Relaxed structures from a DFT study of gaseous H2CS; name: thioformaldehyde

They can include metastable forms and fragments. An ion may have rearranged or come apart. Learned potentials proposed many of the starting structures.

The neutral form of C(S)H2 (1 C, 2 H and 1 S atoms, singlet), relaxed in ωB97X-D3(BJ):
4
pbc="F F F"
C -0.028 0.067 0.082
S 0.387 -0.906 -1.114
H -0.05 1.15 -0.033
H -0.309 -0.311 1.065

The cation of C(S)H2 (1 C, 2 H and 1 S atoms, charge +1, doublet), relaxed in ωB97X-D3(BJ):
4
pbc="F F F"
C -0.033 0.069 0.084
S 0.432 -0.893 -1.081
H -0.059 1.155 -0.059
H -0.34 -0.331 1.056

The anion of C(S)H2 (1 C, 2 H and 1 S atoms, charge -1, doublet), relaxed in ωB97X-D3(BJ):
4
pbc="F F F"
C 0.114 -0.016 0.08
S -1.271 0.177 -0.892
H 0.407 0.736 0.812
H 0.75 -0.896 0
